Relaxed point defects in Sn5W8O22 (P63/m)

Each is one defect in a periodic cell, named by the atoms that it adds and removes. Nearby atoms may have rearranged, and its site needn't be the most stable one. Unless it was free, the lattice is the bulk crystal's, which may come from another functional.

Ru in place of one W atom (O132RuSn30W47, charge -1, atomic moments summing to 1 μB), loosely relaxed in r2SCAN:
210
Lattice="11.6026 6.6988 0 0 13.3976 0 0 0 18.6323" pbc="T T T"
O 8.919 5.801 0.048
O 8.309 16.165 0.049
O 0.573 2.769 0.052
O 5.988 4.818 0.053
O 1.187 5.802 0.053
O 4.439 9.467 0.054
O 2.12 11.514 0.06
O 9.854 11.516 0.05
O 5.056 12.501 0.05
W 1.077 1.105 1.111
W 4.296 5.207 1.112
W 2.37 7.071 1.115
W 10.105 7.071 1.105
W 4.946 7.807 1.112
W 0.424 11.907 1.116
W 8.163 11.907 1.109
W 6.24 13.772 1.107
W 8.816 14.506 1.111
Sn 0.004 4.457 1.274
Sn 3.87 11.163 1.279
Sn 7.743 17.859 1.275
O 2.27 2.3 2.316
O 4.73 3.579 2.317
O 2.748 5.507 2.28
O 5.46 6.317 2.281
O 0.749 7.513 2.328
O 8.473 7.508 2.308
O 3.405 8.263 2.28
O 11.134 8.264 2.271
O 6.136 9.001 2.314
O 0.855 10.281 2.327
O 8.596 10.28 2.31
O 6.615 12.209 2.277
O 1.589 13.015 2.28
O 9.327 13.015 2.278
O 4.613 14.209 2.313
O 7.272 14.963 2.276
O 10.005 15.693 2.321
O 10.475 18.907 2.276
W 0 8.928 3.18
W 7.74 8.927 3.16
W 3.868 15.625 3.167
O 6.829 7.804 4.648
O 9.166 8.726 4.635
O 2.969 14.496 4.65
O -0.001 0.002 4.651
O 3.349 3.578 4.653
Sn 2.211 5.386 4.672
Sn 5.832 5.919 4.666
O 3.868 6.697 4.658
O 1.429 8.719 4.669
Sn 3.561 8.785 4.673
Sn 11.302 8.792 4.659
O 7.208 10.282 4.653
Sn 6.076 12.093 4.667
Sn 1.956 12.617 4.708
Sn 9.702 12.618 4.676
O 7.736 13.395 4.658
O 10.695 14.501 4.662
O 5.303 15.402 4.656
Sn 7.435 15.483 4.671
O 11.077 16.981 4.667
Sn 9.947 18.794 4.697
W 7.733 8.942 6.13
W 3.877 15.623 6.138
W 11.6 15.641 6.157
O 8.507 7.515 6.945
O 2.269 2.273 6.973
O 4.725 3.578 6.994
O 2.751 5.51 7.027
O 5.46 6.322 7.03
O 0.743 7.516 6.998
O 3.402 8.264 7.032
O 11.142 8.288 6.963
O 6.143 8.99 6.998
O 0.84 10.289 7.022
O 8.592 10.289 6.987
O 6.608 12.203 7.032
O 1.586 13.026 7.037
O 9.316 13.022 7.03
O 4.608 14.197 6.992
O 7.256 14.957 7.031
O 9.991 15.7 6.996
O 10.462 18.932 7.042
Sn 11.59 11.145 8.032
Sn 7.781 4.5 8.06
Sn 3.825 11.174 8.063
W 1.051 1.148 8.192
W 4.301 5.207 8.201
W 2.366 7.068 8.201
W 10.119 7.137 8.174
W 4.944 7.811 8.206
W 0.417 11.932 8.224
W 8.158 11.908 8.205
W 6.225 13.764 8.205
W 8.798 14.51 8.203
O 0.617 2.786 9.192
O 5.991 4.823 9.258
O 1.186 5.801 9.255
O 8.946 5.843 9.265
O 9.458 8.575 9.306
O 4.428 9.465 9.265
O 2.096 11.536 9.291
O 9.849 11.528 9.26
O 5.048 12.495 9.267
O 8.29 16.164 9.264
O 3.304 3.926 9.363
O 6.548 7.589 9.373
O 1.752 8.571 9.368
O 7.178 10.62 9.375
O 2.635 14.275 9.377
O 10.409 14.298 9.366
O 5.602 15.257 9.373
O 11.008 17.347 9.384
W 2.788 5.576 10.423
W 5.371 6.318 10.428
W 3.438 8.176 10.429
Ru 11.154 8.22 10.423
W 6.66 12.271 10.429
W 9.236 13.027 10.43
W 7.291 14.88 10.427
W 1.459 13.02 10.503
W 10.526 19.008 10.479
Sn 3.806 2.21 10.589
Sn 7.794 8.898 10.592
Sn 11.592 15.657 10.584
O 1.207 1.172 11.613
O 1.6 4.389 11.625
O 4.334 5.126 11.596
O 6.995 5.878 11.632
O 9.979 7.029 11.627
O 2.278 7.066 11.598
O 4.986 7.877 11.601
O 3.005 9.79 11.646
O 10.721 9.845 11.611
O 5.464 11.087 11.635
O 0.456 11.775 11.64
O 8.204 11.833 11.601
O 3.098 12.544 11.646
O 10.859 12.606 11.637
O 6.142 13.763 11.603
O 8.847 14.587 11.597
O 6.865 16.502 11.639
O 9.332 17.771 11.618
W 3.869 11.137 12.495
W 11.59 11.155 12.463
W 7.735 17.852 12.481
Sn 1.657 1.304 13.881
Sn 9.659 7.472 13.895
O 0.523 3.115 13.951
Sn 4.17 4.604 13.952
O 6.305 4.68 13.967
O 0.914 5.593 13.974
O 8.644 5.584 13.96
O 3.869 6.691 13.971
Sn 1.903 7.471 13.956
Sn 5.53 7.994 13.962
O 4.398 9.804 13.977
Sn 0.304 11.297 13.98
Sn 8.046 11.304 13.955
O 2.44 11.363 13.988
O 10.174 11.385 13.965
O 4.771 12.285 13.972
O 0.011 13.384 13.981
O 7.735 13.392 13.97
Sn 5.772 14.171 13.955
Sn 9.394 14.698 13.952
O 8.259 16.507 13.969
W 0.012 4.464 15.443
W 3.868 11.163 15.464
W 7.74 17.862 15.451
O 1.607 4.395 16.307
O 6.993 5.881 16.306
O 4.993 7.881 16.349
O 3.013 9.81 16.318
O 10.761 9.807 16.299
O 5.474 11.092 16.309
O 8.207 11.825 16.348
O 3.135 12.58 16.319
O 10.864 12.575 16.304
O 6.15 13.773 16.345
O 8.865 14.58 16.346
O 6.885 16.51 16.307
O 9.339 17.796 16.304
O 1.136 1.182 16.36
O 4.337 5.127 16.351
O 2.281 7.075 16.351
O 10.019 7.072 16.354
O 0.475 11.82 16.359
Sn 7.744 8.926 17.345
Sn 3.863 15.624 17.348
Sn 0.003 8.933 17.353
W 2.794 5.583 17.515
W 5.37 6.319 17.517
W 3.446 8.182 17.518
W 11.187 8.182 17.509
W 6.665 12.283 17.514
W 1.503 13.018 17.521
W 9.242 13.017 17.512
W 7.315 14.882 17.513
W 10.531 18.983 17.516
O 3.302 3.924 18.577
O 6.554 7.589 18.575
O 1.755 8.572 18.579
O 9.49 8.575 18.572
O 7.171 10.623 18.573
O 2.691 14.286 18.583
O 10.424 14.286 18.576
O 5.623 15.272 18.571
O 11.035 17.318 18.58

Ru in place of one W atom (O132RuSn30W47, charge +1, atomic moments summing to 0.9 μB), loosely relaxed in r2SCAN:
210
Lattice="11.6026 6.6988 0 0 13.3976 0 0 0 18.6323" pbc="T T T"
O 0.574 2.77 0.048
O 5.987 4.82 0.048
O 1.189 5.808 0.05
O 8.926 5.807 0.044
O 4.443 9.469 0.047
O 2.119 11.522 0.052
O 9.854 11.518 0.055
O 5.057 12.506 0.052
O 8.313 16.166 0.052
W 1.079 1.114 1.105
W 4.298 5.21 1.109
W 2.373 7.076 1.11
W 10.104 7.074 1.101
W 4.949 7.811 1.107
W 0.431 11.909 1.109
W 8.165 11.908 1.114
W 6.239 13.774 1.112
W 8.818 14.509 1.115
Sn 0.007 4.471 1.273
Sn 3.878 11.16 1.275
Sn 7.738 17.86 1.271
O 2.265 2.309 2.311
O 4.73 3.585 2.32
O 2.75 5.512 2.278
O 5.462 6.32 2.278
O 0.751 7.515 2.325
O 8.476 7.506 2.304
O 3.407 8.268 2.277
O 11.137 8.267 2.277
O 6.138 9.002 2.316
O 0.862 10.287 2.319
O 8.598 10.281 2.322
O 6.615 12.211 2.283
O 1.589 13.022 2.283
O 9.329 13.017 2.284
O 4.61 14.214 2.316
O 7.274 14.965 2.283
O 10.009 15.698 2.322
O 10.481 18.912 2.278
W 3.863 2.235 3.159
W 0.008 8.933 3.172
W 7.74 8.922 3.159
Sn 2.211 5.388 4.649
Sn 5.828 5.916 4.641
O 6.836 7.799 4.649
O 9.173 8.705 4.642
Sn 11.301 8.788 4.603
Sn 1.958 12.614 4.631
O 2.963 14.495 4.643
Sn 7.443 15.479 4.649
Sn 9.94 18.791 4.619
O 3.344 3.573 4.657
O 3.866 6.696 4.654
O 11.599 6.7 4.654
O 1.428 8.725 4.665
Sn 3.563 8.784 4.653
O 7.218 10.273 4.666
Sn 6.08 12.092 4.652
Sn 9.705 12.618 4.653
O 7.74 13.393 4.659
O 10.695 14.511 4.663
O 5.3 15.403 4.66
O 11.08 16.988 4.659
W 7.739 8.936 6.124
W 3.89 15.61 6.122
W 11.592 15.642 6.145
O 2.265 2.241 6.984
O 4.706 3.567 7
O 2.738 5.51 7.03
O 5.455 6.31 7.035
O 0.742 7.533 6.998
O 8.513 7.492 6.963
O 3.404 8.265 7.036
O 6.158 8.974 7
O 0.83 10.31 7.015
O 8.596 10.272 6.998
O 6.611 12.197 7.037
O 1.575 13.024 7.046
O 9.328 13.007 7.042
O 4.617 14.194 6.985
O 7.267 14.956 7.037
O 9.994 15.696 6.998
O 10.464 18.93 7.049
O 11.141 8.29 7.051
Sn 3.858 11.154 8.048
Sn 11.583 11.173 8.046
Sn 7.719 17.845 8.034
W 1.107 1.141 8.199
W 4.283 5.206 8.199
W 2.365 7.074 8.199
W 10.08 7.108 8.173
W 4.945 7.8 8.204
W 0.411 11.925 8.213
W 8.156 11.901 8.208
W 6.234 13.762 8.205
W 8.808 14.499 8.205
O 0.6 2.744 9.241
O 5.974 4.81 9.26
O 1.177 5.805 9.258
O 8.901 5.824 9.254
O 9.484 8.557 9.34
O 4.435 9.462 9.266
O 2.094 11.533 9.274
O 9.847 11.51 9.269
O 5.048 12.495 9.263
O 8.299 16.16 9.263
O 3.289 3.92 9.364
O 6.55 7.585 9.376
O 1.75 8.574 9.37
O 7.172 10.613 9.379
O 2.671 14.289 9.381
O 10.415 14.285 9.373
O 5.615 15.264 9.371
O 11.018 17.35 9.381
W 2.781 5.58 10.429
W 5.363 6.313 10.429
W 3.439 8.176 10.429
Ru 11.162 8.178 10.397
W 6.655 12.277 10.433
W 9.233 13.013 10.439
W 7.306 14.875 10.43
W 10.47 18.995 10.445
W 1.5 13.018 10.482
Sn 3.871 2.25 10.605
Sn 7.739 8.921 10.614
Sn 11.596 15.625 10.594
O 1.144 1.172 11.563
O 1.592 4.384 11.624
O 4.326 5.117 11.591
O 6.988 5.876 11.636
O 2.271 7.069 11.596
O 10.009 7.056 11.579
O 4.987 7.875 11.598
O 3.001 9.794 11.644
O 10.724 9.814 11.621
O 5.45 11.09 11.632
O 0.435 11.844 11.603
O 8.196 11.823 11.602
O 3.092 12.549 11.611
O 10.855 12.579 11.641
O 6.142 13.768 11.6
O 8.855 14.578 11.6
O 6.878 16.507 11.634
O 9.33 17.788 11.594
W 7.725 4.46 12.491
W 3.863 11.135 12.5
W 11.588 11.137 12.472
Sn 1.651 1.31 13.998
O 0.521 3.107 13.968
Sn 4.167 4.607 13.98
O 6.312 4.68 13.963
O 0.912 5.582 13.975
O 8.654 5.589 13.958
O 3.865 6.691 13.971
O 11.601 6.698 13.973
Sn 1.897 7.468 13.969
Sn 9.644 7.485 14.011
Sn 5.524 7.993 13.979
O 4.39 9.813 13.967
Sn 0.301 11.305 14.021
Sn 8.044 11.305 13.984
O 2.434 11.385 13.977
O 10.174 11.376 13.972
O 4.765 12.292 13.965
O 7.738 13.394 13.977
Sn 5.778 14.173 13.977
Sn 9.398 14.695 13.973
O 8.27 16.515 13.964
W 0.009 4.475 15.452
W 3.871 11.172 15.464
W 7.747 17.86 15.456
O 1.132 1.186 16.341
O 1.607 4.397 16.309
O 4.339 5.129 16.346
O 6.999 5.882 16.299
O 2.282 7.078 16.347
O 10.021 7.077 16.341
O 4.996 7.885 16.343
O 3.014 9.817 16.309
O 10.756 9.812 16.304
O 5.474 11.099 16.305
O 0.476 11.832 16.344
O 3.134 12.591 16.314
O 10.865 12.584 16.31
O 6.153 13.776 16.349
O 6.89 16.51 16.306
O 9.348 17.795 16.304
O 8.208 11.827 16.353
O 8.868 14.582 16.351
Sn 7.735 8.938 17.349
Sn 0.004 8.924 17.353
Sn 3.879 15.635 17.352
W 2.796 5.586 17.514
W 5.374 6.322 17.513
W 3.447 8.187 17.514
W 11.183 8.193 17.511
W 6.665 12.285 17.519
W 1.509 13.024 17.52
W 9.242 13.019 17.52
W 7.318 14.884 17.518
W 10.535 18.983 17.516
O 3.303 3.928 18.576
O 6.556 7.591 18.572
O 1.759 8.577 18.575
O 9.494 8.576 18.569
O 7.17 10.627 18.58
O 2.687 14.291 18.576
O 10.426 14.286 18.582
O 5.629 15.276 18.577
O 11.039 17.327 18.574
